Relaxed point defects in CaGa2O4 (Pnma)

Each is one defect in a periodic cell, named by the atoms that it adds and removes. Nearby atoms may have rearranged, and its site needn't be the most stable one. Unless it was free, the lattice is the bulk crystal's, which may come from another functional.

Na in place of one Ca atom (Ca15Ga32NaO64, charge +1), loosely relaxed in r2SCAN:
112
Lattice="-9.1143 -5.9678 0 9.1143 -5.9678 0 0 -5.9678 10.5643" pbc="T T T"
O 1.48 -9.71 0.152
O -8.025 -6.728 0.198
O 1.099 -6.709 0.224
O 1.057 -3.721 0.238
O 2.984 -9.753 0.418
O 3.807 -3.725 0.75
O -5.267 -6.751 0.759
O 3.816 -6.701 0.773
Ga -0.708 -6.722 1.103
Ga 8.437 -6.692 1.11
Ga -0.758 -3.723 1.099
Ga -0.854 -9.707 1.19
Ga -3.987 -8.23 1.174
Ga 5.247 -8.07 1.214
Ga -3.925 -5.367 1.229
Ga 5.123 -5.195 1.184
Ca -6.901 -8.134 1.642
Ca 2.208 -5.183 1.64
O -2.72 -9.693 1.727
O -2.649 -6.76 1.699
O 6.461 -6.662 1.701
O -2.781 -3.728 1.663
Na 2.181 -11.295 1.774
Ca 2.177 -8.157 1.772
O -0.244 -11.162 2.297
O -0.206 -8.229 2.284
O -0.251 -5.218 2.287
O -0.252 -2.237 2.291
O 4.306 -8.23 2.924
O -4.79 -8.2 2.995
O -4.77 -5.201 2.955
O 4.317 -5.224 2.993
O 1.862 -12.698 3.636
O 1.869 -9.674 3.646
O 1.861 -6.698 3.614
O 1.866 -3.727 3.596
Ca -2.331 -11.189 3.671
Ca -2.354 -8.202 3.67
Ca 6.799 -8.208 3.676
Ca -2.332 -5.216 3.667
Ga 0.627 -11.178 4.091
Ga -8.514 -8.201 4.117
Ga 0.583 -8.219 4.148
Ga 0.59 -5.217 4.113
Ga -5.297 -9.692 4.177
Ga 3.808 -9.707 4.168
Ga -5.312 -6.707 4.165
Ga 3.814 -6.707 4.182
O -0.738 -12.678 4.517
O -0.75 -9.69 4.528
O -0.741 -6.72 4.519
O -0.738 -3.729 4.524
O -3.481 -9.698 5.048
O 5.635 -9.692 5.043
O -3.481 -6.703 5.048
O 5.635 -6.723 5.041
O -5.616 -11.192 5.511
O 3.503 -11.187 5.498
O -5.615 -8.201 5.512
O 3.504 -8.201 5.492
O 0.741 -11.181 6.048
O 0.735 -14.173 6.065
O 0.738 -8.206 6.073
O 0.736 -5.224 6.056
Ga -3.801 -11.191 6.376
Ga 5.314 -11.189 6.386
Ga -3.802 -8.198 6.377
Ga 5.316 -8.206 6.388
Ga -0.588 -12.668 6.453
Ga -0.594 -9.702 6.472
Ga 8.532 -9.697 6.472
Ga -0.595 -6.718 6.466
Ca 2.351 -12.667 6.878
Ca -6.782 -9.699 6.853
Ca 2.348 -9.697 6.905
Ca 2.35 -6.725 6.887
O -1.853 -14.175 6.995
O -1.87 -11.191 6.991
O -1.872 -8.206 6.993
O -1.857 -5.217 6.993
O -4.28 -12.674 7.591
O 4.829 -12.687 7.594
O -4.295 -9.697 7.559
O 4.805 -9.7 7.567
O 0.284 -15.672 8.313
O 0.217 -12.655 8.279
O 0.226 -9.696 8.292
O 0.208 -6.733 8.277
O -6.421 -11.237 8.735
O 2.691 -14.131 8.751
Ca -2.208 -12.684 8.935
O 2.701 -11.184 8.863
Ca -2.23 -9.698 8.948
Ca 6.933 -9.702 8.925
O 2.706 -8.213 8.854
Ca -2.205 -6.711 8.941
Ga -5.2 -9.706 9.263
Ga 0.805 -14.119 9.391
Ga -5.169 -12.688 9.387
Ga 3.946 -12.673 9.386
Ga -8.295 -11.256 9.42
Ga 3.982 -9.695 9.37
Ga 0.753 -11.173 9.465
Ga 0.751 -8.213 9.464
O -3.769 -14.181 9.799
O 5.331 -11.197 9.814
O -3.914 -11.099 9.895
O -3.922 -8.292 9.89
O -1.091 -11.205 10.344
O -1.107 -8.193 10.349
O -0.957 -17.078 10.362
O -0.947 -14.256 10.363

Na in place of one Ca atom (Ca15Ga32NaO64, atomic moments summing to 0.9 μB), loosely relaxed in r2SCAN:
112
Lattice="-9.1143 -5.9678 0 9.1143 -5.9678 0 0 -5.9678 10.5643" pbc="T T T"
O 1.06 -9.681 0.209
O -8.053 -6.724 0.21
O 1.072 -6.728 0.231
O 1.074 -3.719 0.234
O 3.813 -9.684 0.747
O -5.295 -6.726 0.745
O 3.803 -6.721 0.76
O 3.807 -3.722 0.759
Ga -0.747 -9.715 1.125
Ga -0.752 -6.711 1.112
Ga 8.371 -6.698 1.121
Ga -0.752 -3.729 1.108
Ga -3.97 -8.205 1.181
Ga 5.146 -8.203 1.179
Ga -4.034 -5.219 1.19
Ga 5.142 -5.22 1.181
Na 2.2 -11.193 1.649
Ca 2.21 -5.221 1.641
O -2.7 -9.695 1.698
Ca 2.211 -8.278 1.655
Ca -6.901 -8.132 1.651
O -2.695 -6.717 1.693
O 6.413 -6.713 1.695
O -2.696 -3.726 1.692
O -0.282 -11.19 2.307
O -0.239 -8.209 2.286
O -0.238 -5.221 2.287
O -0.239 -2.234 2.286
O -4.795 -8.203 2.998
O 4.321 -8.208 2.997
O -4.754 -5.222 3.016
O 4.314 -5.222 2.993
O 1.862 -12.697 3.622
Ca -2.334 -11.189 3.649
O 1.862 -9.682 3.621
Ca -2.346 -8.205 3.649
Ca 6.769 -8.206 3.645
O 1.862 -6.713 3.586
Ca -2.355 -5.222 3.635
O 1.863 -3.73 3.587
Ga 0.625 -11.19 4.07
Ga -8.521 -8.204 4.112
Ga 0.592 -8.208 4.113
Ga 0.589 -5.222 4.105
Ga -5.31 -9.697 4.178
Ga 3.797 -9.708 4.169
Ga -5.315 -6.704 4.17
Ga 3.802 -6.715 4.179
O -0.746 -12.688 4.518
O -0.745 -9.691 4.518
O -0.744 -6.713 4.516
O -0.746 -3.73 4.516
O -3.484 -9.698 5.048
O 5.63 -6.714 5.048
O 5.632 -9.694 5.053
O -3.482 -6.716 5.055
O -5.628 -11.19 5.515
O 3.49 -11.188 5.52
O -5.626 -8.207 5.516
O 3.489 -8.204 5.515
O 0.743 -11.188 6.04
O 0.744 -5.221 6.047
O 0.744 -14.177 6.056
O 0.743 -8.201 6.057
Ga -0.587 -12.676 6.45
Ga -3.805 -11.188 6.376
Ga 5.311 -11.189 6.378
Ga -3.805 -8.203 6.379
Ga 5.309 -8.207 6.378
Ga -0.587 -9.7 6.451
Ga 8.528 -9.697 6.459
Ga -0.587 -6.713 6.46
Ca 2.347 -12.678 6.904
Ca -6.768 -9.7 6.912
Ca 2.347 -9.698 6.906
Ca 2.346 -6.713 6.914
O -1.862 -14.172 6.986
O -1.863 -11.189 6.981
O -1.862 -8.206 6.987
O -1.861 -5.222 6.983
O -4.312 -12.68 7.567
O 4.8 -12.679 7.571
O -4.312 -9.697 7.567
O 4.801 -9.697 7.572
O 0.24 -15.666 8.278
O 0.239 -12.679 8.277
O 0.241 -9.701 8.277
O 0.241 -6.713 8.278
O 2.702 -14.173 8.853
Ca -2.211 -12.674 8.921
O -6.422 -11.188 8.85
O 2.691 -11.191 8.863
Ca -2.211 -9.701 8.923
Ca 6.909 -9.709 8.92
O 2.706 -8.206 8.856
Ca -2.206 -6.706 8.925
Ga 0.768 -14.17 9.446
Ga -5.146 -12.671 9.379
Ga 3.968 -12.678 9.383
Ga -5.145 -9.705 9.379
Ga 3.97 -9.7 9.384
Ga -8.346 -11.191 9.482
Ga 0.754 -11.189 9.469
Ga 0.763 -8.21 9.451
O -3.793 -14.176 9.8
O -3.813 -11.188 9.8
O 5.302 -11.189 9.804
O -3.804 -8.201 9.795
O -1.073 -14.183 10.34
O -1.065 -11.191 10.333
O 8.048 -11.187 10.339
O -1.071 -8.198 10.337

Na in place of one Ca atom (Ca31Ga64NaO128, charge -1), relaxed in r2SCAN:
224
Lattice="-9.1143 0 10.5643 -9.1143 0 -10.5643 -9.1143 -11.9355 0" pbc="T T T"
O -14.416 -6.723 -9.798
Ga -9.846 -0.734 -9.461
Ga -13.085 -5.229 -9.385
Ca -16.017 -8.303 -8.922
O -11.811 -3.733 -8.864
O -18.519 -11.19 -8.262
O -9.357 -2.236 -8.272
O -13.905 -8.207 -7.562
O -13.911 -5.226 -7.567
O -16.365 -6.714 -6.974
Ca -20.56 -11.189 -6.921
O -16.366 -9.682 -6.94
Ca -11.459 -5.221 -6.922
Ca -11.454 -2.237 -6.923
O -7.252 -0.761 -6.94
Ga -17.605 -11.189 -6.503
Ga -17.633 -8.211 -6.454
Ga -8.518 -2.233 -6.454
Ga -14.429 -9.707 -6.391
Ga -14.422 -6.721 -6.381
Ga -14.421 -3.734 -6.382
O -18.974 -9.691 -6.042
O -9.858 -3.732 -6.044
O -9.859 -0.752 -6.043
O -12.595 -9.693 -5.506
O -12.595 -6.711 -5.514
O -12.597 -3.731 -5.518
O -12.599 -0.748 -5.518
O -14.739 -11.19 -5.036
O -14.742 -8.202 -5.04
O -14.746 -5.222 -5.047
O -14.746 -2.24 -5.049
O -17.486 -11.19 -4.525
O -17.485 -8.199 -4.506
O -17.483 -5.22 -4.514
O -8.369 -5.224 -4.514
O -8.37 -2.245 -4.506
Ga -22.036 -11.19 -4.185
Ga -12.92 -11.19 -4.183
Ga -12.922 -8.207 -4.181
Ga -12.922 -5.223 -4.184
Ga -12.921 -2.239 -4.184
Ga -18.814 -9.702 -4.108
Ga -18.815 -6.715 -4.101
Ga -9.702 -6.715 -4.102
Ga -9.7 -3.729 -4.102
Ga -9.699 -0.743 -4.108
Ca -15.885 -9.698 -3.652
Ca -6.77 -0.746 -3.652
O -20.093 -11.19 -3.583
O -20.092 -8.203 -3.583
O -10.975 -8.203 -3.581
Ca -15.881 -6.711 -3.641
O -10.976 -5.221 -3.584
Ca -15.882 -3.728 -3.64
Ca -6.767 -3.732 -3.641
O -10.978 -2.24 -3.583
O -22.543 -9.697 -3
O -13.429 -9.697 -2.991
O -13.43 -6.712 -2.993
O -13.43 -3.733 -2.999
O -13.428 -0.747 -3
O -4.315 -0.747 -2.991
O -17.986 -9.698 -2.285
O -17.987 -6.709 -2.283
O -8.874 -6.716 -2.285
O -17.988 -3.728 -2.286
O -8.873 -3.734 -2.282
O -8.871 -0.747 -2.285
O -24.642 -11.19 -1.716
O -15.535 -11.19 -1.698
O -15.535 -8.202 -1.696
O -15.533 -5.218 -1.695
O -6.419 -5.225 -1.696
O -15.53 -2.239 -1.704
O -6.421 -2.242 -1.696
Ca -20.443 -9.697 -1.638
Ca -11.32 -9.698 -1.632
Ca -20.439 -6.711 -1.639
Ca -11.326 -6.714 -1.636
Ca -11.324 -3.732 -1.639
Ca -11.328 -0.747 -1.638
Ca -2.205 -0.746 -1.632
Ga -23.374 -9.705 -1.172
Ga -14.261 -9.697 -1.179
Ga -14.259 -6.71 -1.176
Ga -14.257 -3.722 -1.176
Ga -5.145 -3.734 -1.176
Ga -14.259 -0.739 -1.172
Ga -5.146 -0.747 -1.179
Ga -17.478 -11.19 -1.098
Ga -17.479 -8.203 -1.099
Ga -8.368 -8.217 -1.095
Ga -17.478 -5.214 -1.095
Ga -8.364 -5.229 -1.095
Ga -17.482 -2.228 -1.094
Ga -8.365 -2.241 -1.098
O -22.036 -11.19 -0.768
O -12.931 -11.19 -0.763
O -22.031 -8.197 -0.776
O -12.931 -8.203 -0.763
O -12.926 -5.22 -0.764
O -12.916 -2.247 -0.776
O -3.817 -2.241 -0.763
O -19.297 -11.189 -0.235
O -10.197 -11.19 -0.234
O -19.299 -8.202 -0.235
O -10.2 -8.201 -0.232
O -19.302 -5.219 -0.232
O -10.188 -5.225 -0.232
O -19.314 -2.243 -0.231
O -10.185 -2.242 -0.234
O -17.154 -9.694 0.235
O -8.054 -9.692 0.213
O -17.153 -6.707 0.236
O -8.04 -6.723 0.237
O -17.153 -3.721 0.237
O -8.039 -3.737 0.237
O -17.169 -0.753 0.213
O -8.041 -0.749 0.236
O -23.509 -9.685 0.758
O -14.421 -9.696 0.764
O -14.417 -6.708 0.767
O -14.415 -3.721 0.766
O -5.303 -3.736 0.767
O -14.394 -0.758 0.757
O -5.307 -0.748 0.765
Ga -18.984 -9.697 1.1
Ga -9.846 -9.709 1.103
Ga -18.977 -6.71 1.1
Ga -9.86 -6.723 1.1
Ga -18.974 -3.722 1.102
Ga -9.862 -3.734 1.101
Ga -9.871 -0.746 1.101
Ga -22.264 -11.189 1.193
Ga -13.081 -11.19 1.181
Ga -22.199 -8.216 1.172
Ga -13.084 -8.205 1.18
Ga -13.085 -5.215 1.179
Ga -13.083 -2.227 1.173
Ga -3.968 -2.239 1.18
Na -25.13 -11.191 1.623
Ca -16.018 -11.19 1.637
Ca -16.018 -8.195 1.64
Ca -6.903 -5.254 1.641
Ca -16.017 -5.19 1.641
Ca -6.904 -2.249 1.64
Ca -16.016 -2.141 1.642
O -20.917 -9.696 1.7
O -11.817 -9.693 1.696
O -20.921 -6.714 1.698
O -11.811 -6.711 1.7
O -11.806 -3.73 1.698
O -2.703 -0.751 1.696
O -11.803 -0.747 1.7
O -18.466 -11.189 2.284
O -18.468 -8.203 2.286
O -9.358 -8.208 2.292
O -18.47 -5.219 2.289
O -9.356 -5.226 2.289
O -9.354 -2.241 2.286
O -22.983 -11.189 3.026
O -13.917 -11.189 2.997
O -13.915 -8.203 2.997
O -13.911 -5.219 2.998
O -13.905 -2.236 3.002
O -4.801 -2.24 2.997
Ca -20.585 -11.189 3.637
O -16.367 -9.696 3.583
Ca -20.58 -8.207 3.642
Ca -11.455 -8.207 3.641
O -16.367 -6.712 3.586
Ca -11.46 -5.222 3.643
O -16.365 -3.731 3.589
O -7.252 -3.733 3.585
Ca -11.465 -2.237 3.642
O -7.253 -0.747 3.582
Ga -17.645 -11.19 4.102
Ga -17.644 -8.204 4.104
Ga -17.639 -5.218 4.106
Ga -8.525 -5.226 4.105
Ga -8.528 -2.24 4.103
Ga -14.422 -9.696 4.185
Ga -14.421 -6.711 4.183
Ga -14.422 -3.723 4.182
Ga -14.429 -0.736 4.173
Ga -5.308 -0.746 4.184
O -18.974 -9.695 4.518
O -18.974 -6.712 4.518
O -9.859 -6.712 4.52
O -9.859 -3.731 4.518
O -9.86 -0.748 4.517
O -12.599 -9.695 5.047
O -12.597 -6.713 5.047
O -12.595 -3.732 5.05
O -12.595 -0.751 5.058
O -14.748 -11.19 5.516
O -14.746 -8.204 5.516
O -14.746 -5.222 5.517
O -14.742 -2.242 5.523
O -17.482 -11.19 6.041
O -17.483 -8.203 6.045
O -8.368 -2.24 6.045
Ga -12.921 -8.205 6.381
Ga -12.922 -5.22 6.38
Ga -12.922 -2.237 6.382
Ga -18.816 -9.699 6.464
Ga -9.701 -3.729 6.462
Ga -9.701 -0.745 6.463
Ca -15.885 -9.698 6.928
Ca -15.882 -6.716 6.924
Ca -6.77 -0.747 6.928
O -20.09 -11.19 6.981
O -10.976 -5.222 6.98
O -10.976 -2.241 6.983
O -13.43 -6.711 7.565
O -13.43 -3.731 7.571
O -17.99 -9.703 8.271
O -8.875 -0.742 8.271
O -15.531 -8.205 8.86
Ca -11.325 -3.729 8.928
Ga -14.259 -6.721 9.388
Ga -17.455 -11.19 9.5
O -12.926 -5.223 9.8

Na in place of one Ca atom (Ca15Ga32NaO64, charge +1), loosely relaxed in HSE06:
112
Lattice="-9.1143 -5.9678 0 9.1143 -5.9678 0 0 -5.9678 10.5643" pbc="T T T"
O 1.511 -9.705 0.146
O -8.032 -6.738 0.19
O 1.097 -6.703 0.222
O 1.054 -3.721 0.233
O 2.945 -9.741 0.4
O 3.813 -3.726 0.747
O -5.26 -6.765 0.754
O 3.816 -6.692 0.771
Ga -0.699 -6.72 1.102
Ga 8.442 -6.691 1.109
Ga -0.752 -3.722 1.098
Ga -0.867 -9.705 1.192
Ga -3.987 -8.233 1.169
Ga 5.257 -8.069 1.217
Ga -3.917 -5.372 1.23
Ga 5.121 -5.198 1.183
Ca -6.9 -8.136 1.635
Ca 2.209 -5.181 1.633
O -2.722 -9.695 1.724
O -2.647 -6.758 1.696
O 6.457 -6.665 1.7
O -2.776 -3.725 1.668
Na 2.187 -11.296 1.771
Ca 2.176 -8.16 1.769
O -0.252 -11.163 2.301
O -0.208 -8.229 2.283
O -0.247 -5.217 2.284
O -0.245 -2.233 2.286
O 4.303 -8.232 2.919
O -4.791 -8.2 2.998
O -4.768 -5.204 2.953
O 4.318 -5.223 2.996
O 1.862 -12.699 3.645
O 1.861 -6.698 3.61
O 1.869 -3.727 3.599
Ca -2.331 -11.19 3.679
O 1.867 -9.67 3.663
Ca -2.353 -8.201 3.676
Ca 6.802 -8.21 3.681
Ca -2.325 -5.213 3.672
Ga 0.63 -11.177 4.095
Ga -8.508 -8.2 4.118
Ga 0.597 -5.217 4.112
Ga -5.293 -9.691 4.179
Ga 3.813 -9.707 4.167
Ga 0.583 -8.219 4.154
Ga -5.308 -6.707 4.167
Ga 3.815 -6.707 4.183
O -0.739 -12.681 4.521
O -0.751 -9.686 4.534
O -0.739 -6.719 4.521
O -0.734 -3.729 4.522
O 5.637 -9.692 5.043
O 5.633 -6.724 5.041
O -3.483 -9.699 5.055
O -3.481 -6.702 5.051
O -5.615 -11.195 5.513
O 3.506 -11.189 5.499
O -5.613 -8.202 5.516
O 3.508 -8.198 5.494
O 0.737 -11.181 6.049
O 0.734 -14.175 6.061
O 0.735 -8.205 6.074
O 0.735 -5.221 6.051
Ga -0.591 -12.668 6.45
Ga -3.805 -11.194 6.382
Ga 5.313 -11.19 6.388
Ga -3.805 -8.198 6.383
Ga 5.315 -8.208 6.39
Ga -0.601 -9.702 6.473
Ga 8.53 -9.696 6.463
Ga -0.599 -6.716 6.463
Ca 2.35 -12.67 6.876
Ca -6.786 -9.7 6.851
Ca 2.347 -9.698 6.898
Ca 2.348 -6.722 6.886
O -1.851 -14.176 6.992
O -1.873 -11.193 6.991
O -1.874 -8.203 6.995
O -1.855 -5.214 6.99
O -4.279 -12.676 7.594
O 4.829 -12.687 7.597
O -4.301 -9.698 7.567
O 4.806 -9.701 7.563
O 0.287 -15.67 8.307
O 0.217 -12.657 8.278
O 0.228 -9.697 8.291
O 0.207 -6.73 8.274
O -6.425 -11.244 8.739
O 2.686 -14.124 8.751
Ca -2.21 -12.686 8.936
O 2.704 -11.181 8.866
Ca 6.939 -9.703 8.927
O 2.711 -8.217 8.857
Ca -2.207 -6.708 8.943
Ca -2.237 -9.699 8.961
Ga -5.201 -9.705 9.272
Ga 0.8 -14.117 9.385
Ga -5.175 -12.692 9.389
Ga 3.938 -12.671 9.392
Ga -8.299 -11.254 9.416
Ga 3.987 -9.697 9.369
Ga 0.75 -11.172 9.46
Ga 0.744 -8.215 9.458
O -3.762 -14.186 9.797
O 5.336 -11.198 9.816
O -3.924 -11.097 9.902
O -3.928 -8.292 9.897
O -1.091 -11.204 10.337
O -1.111 -8.195 10.344
O -0.953 -17.075 10.362
O -0.944 -14.256 10.359

Na in place of one Ca atom (Ca15Ga32NaO64, atomic moments summing to 0.9 μB), loosely relaxed in HSE06:
112
Lattice="-9.1143 -5.9678 0 9.1143 -5.9678 0 0 -5.9678 10.5643" pbc="T T T"
O 1.167 -9.665 0.176
O -8.055 -6.716 0.201
O 1.078 -6.719 0.229
O 1.067 -3.721 0.238
O 3.729 -9.687 0.723
O -5.274 -6.734 0.748
O 3.807 -6.711 0.76
O 3.818 -3.721 0.758
Ga -0.726 -6.714 1.118
Ga 8.395 -6.711 1.109
Ga -0.757 -3.726 1.098
Ga -0.848 -9.722 1.188
Ga -3.973 -8.194 1.176
Ga 5.14 -8.195 1.171
Ga -4.052 -5.226 1.188
Ga 5.133 -5.228 1.185
Ca -6.902 -8.119 1.634
Ca 2.212 -5.201 1.634
Na 2.216 -11.224 1.685
O -2.721 -9.699 1.729
Ca 2.22 -8.23 1.702
O -2.672 -6.732 1.687
O 6.42 -6.707 1.687
O -2.728 -3.728 1.678
O -0.28 -11.184 2.301
O -0.227 -8.226 2.285
O -0.243 -5.217 2.285
O -0.246 -2.238 2.286
O -4.798 -8.199 3
O 4.314 -8.207 2.991
O -4.756 -5.22 3.016
O 4.31 -5.223 2.999
O 1.857 -12.697 3.632
O 1.86 -9.679 3.637
Ca 6.767 -8.207 3.642
O 1.859 -6.71 3.592
Ca -2.356 -5.221 3.631
O 1.861 -3.729 3.59
Ca -2.343 -11.197 3.673
Ca -2.357 -8.199 3.667
Ga 0.628 -11.187 4.074
Ga -8.522 -8.204 4.111
Ga 0.589 -8.213 4.126
Ga 0.589 -5.22 4.106
Ga -5.308 -9.692 4.177
Ga 3.804 -9.705 4.173
Ga -5.312 -6.705 4.169
Ga 3.808 -6.714 4.185
O -0.747 -12.688 4.516
O -0.751 -9.691 4.523
O -0.745 -6.715 4.515
O -0.744 -3.731 4.518
O -3.491 -9.699 5.053
O 5.633 -9.693 5.053
O -3.483 -6.711 5.057
O 5.629 -6.717 5.053
O -5.627 -11.193 5.516
O 3.491 -11.186 5.517
O -5.624 -8.206 5.517
O 3.491 -8.201 5.518
O 0.738 -11.188 6.036
O 0.742 -5.224 6.043
O 0.74 -14.176 6.055
O 0.738 -8.203 6.057
Ga -0.594 -12.675 6.442
Ga -3.812 -11.19 6.386
Ga 5.309 -11.188 6.379
Ga -3.812 -8.202 6.386
Ga 5.308 -8.208 6.384
Ga -0.59 -9.703 6.456
Ga 8.531 -9.698 6.456
Ga -0.598 -6.716 6.454
Ca 2.351 -12.673 6.887
Ca -6.765 -9.7 6.897
Ca 2.346 -9.696 6.91
Ca 2.347 -6.718 6.908
O -1.855 -14.173 6.989
O -1.866 -11.192 6.982
O -1.867 -8.208 6.982
O -1.856 -5.22 6.985
O -4.308 -12.682 7.575
O 4.805 -12.676 7.573
O -4.317 -9.698 7.568
O 4.803 -9.699 7.57
O 0.268 -15.671 8.282
O 0.231 -12.66 8.269
O 0.242 -9.698 8.28
O 0.226 -6.729 8.266
O 2.697 -14.158 8.829
O -6.422 -11.193 8.84
Ca -2.211 -12.681 8.934
O 2.698 -11.186 8.867
Ca -2.215 -9.7 8.934
Ca 6.916 -9.709 8.912
O 2.707 -8.205 8.864
Ca -2.208 -6.716 8.94
Ga 0.789 -14.119 9.386
Ga -5.145 -12.681 9.389
Ga 3.968 -12.673 9.383
Ga -8.341 -11.242 9.432
Ga -5.147 -9.701 9.372
Ga 3.981 -9.692 9.387
Ga 0.754 -11.175 9.47
Ga 0.747 -8.212 9.467
O -3.769 -14.185 9.8
O -3.823 -11.179 9.808
O 5.316 -11.19 9.811
O -3.823 -8.206 9.8
O -1.022 -17.111 10.35
O -1.066 -11.205 10.33
O -1.083 -8.207 10.331
O -0.98 -14.264 10.353

Na in place of one Ca atom (Ca15Ga32NaO64, charge -1), relaxed in HSE06:
112
Lattice="-9.1143 -5.9678 0 9.1143 -5.9678 0 0 -5.9678 10.5643" pbc="T T T"
O 1.056 -9.687 0.21
O -8.059 -6.724 0.21
O 1.071 -6.718 0.235
O 1.071 -3.724 0.235
O 3.839 -9.681 0.751
O -5.274 -6.73 0.75
O 3.809 -6.718 0.759
O 3.81 -3.725 0.759
Ga -0.73 -9.708 1.105
Ga -0.75 -6.717 1.102
Ga 8.384 -6.703 1.105
Ga -0.75 -3.726 1.102
Ga -3.967 -8.201 1.17
Ga 5.147 -8.21 1.169
Ga -4.035 -5.221 1.191
Ga 5.143 -5.221 1.177
Na 2.216 -11.189 1.618
Ca 2.213 -8.297 1.632
Ca -6.901 -8.113 1.633
Ca 2.212 -5.221 1.631
O -2.702 -9.694 1.692
O -2.691 -6.715 1.699
O 6.412 -6.717 1.692
O -2.691 -3.728 1.699
O -0.294 -11.189 2.303
O -0.242 -8.208 2.288
O -0.24 -5.221 2.286
O -0.242 -2.236 2.288
O -4.797 -8.204 3
O 4.318 -8.205 3
O -4.752 -5.221 3.025
O 4.314 -5.221 2.997
O 1.86 -12.697 3.626
Ca -2.33 -11.188 3.645
O 1.86 -9.681 3.626
Ca -2.345 -8.206 3.642
Ca 6.769 -8.205 3.642
O 1.861 -6.712 3.586
Ca -2.354 -5.221 3.635
O 1.861 -3.73 3.586
Ga 0.624 -11.189 4.06
Ga -8.521 -8.202 4.109
Ga 0.593 -8.208 4.109
Ga 0.589 -5.222 4.103
Ga -5.308 -9.694 4.176
Ga 3.802 -9.705 4.166
Ga -5.312 -6.705 4.167
Ga 3.806 -6.716 4.177
O -0.747 -12.688 4.523
O -0.747 -9.69 4.523
O -0.744 -6.713 4.522
O -0.744 -3.73 4.522
O -3.486 -9.7 5.047
O 5.628 -6.711 5.047
O 5.63 -9.692 5.054
O -3.484 -6.718 5.054
O -5.627 -11.189 5.515
O 3.49 -11.189 5.521
O -5.625 -8.208 5.518
O 3.489 -8.202 5.519
O 0.743 -11.189 6.032
O 0.747 -5.222 6.04
O 0.744 -14.179 6.05
O 0.744 -8.2 6.051
Ga -3.809 -11.189 6.381
Ga 5.306 -11.189 6.379
Ga -3.809 -8.205 6.381
Ga 5.306 -8.207 6.382
Ga -0.585 -12.678 6.452
Ga -0.584 -9.701 6.452
Ga 8.528 -9.698 6.462
Ga -0.586 -6.713 6.462
Ca 2.344 -12.682 6.906
Ca -6.769 -9.699 6.92
Ca 2.344 -9.698 6.907
Ca 2.346 -6.712 6.92
O -1.86 -14.172 6.983
O -1.86 -11.19 6.98
O -1.861 -8.207 6.983
O -1.861 -5.221 6.979
O -4.311 -12.681 7.566
O 4.799 -12.68 7.565
O -4.312 -9.698 7.567
O 4.799 -9.7 7.565
O 0.24 -15.671 8.274
O 0.244 -12.681 8.277
O 0.244 -9.697 8.277
O 0.24 -6.707 8.274
O -6.411 -11.189 8.849
O 2.699 -14.171 8.856
Ca -2.214 -12.68 8.934
O 2.695 -11.19 8.863
Ca -2.214 -9.698 8.934
Ca 6.908 -9.7 8.936
O 2.699 -8.207 8.856
Ca -2.206 -6.711 8.936
Ga -5.146 -12.678 9.392
Ga 3.97 -12.684 9.387
Ga -5.146 -9.702 9.392
Ga 3.97 -9.696 9.386
Ga 0.745 -14.18 9.466
Ga -8.339 -11.189 9.502
Ga 0.75 -11.189 9.468
Ga 0.745 -8.198 9.466
O -3.807 -14.183 9.788
O -3.811 -11.189 9.8
O 5.299 -11.189 9.801
O -3.807 -8.195 9.788
O -1.08 -14.168 10.33
O -1.066 -11.189 10.328
O 8.038 -11.19 10.331
O -1.08 -8.21 10.33
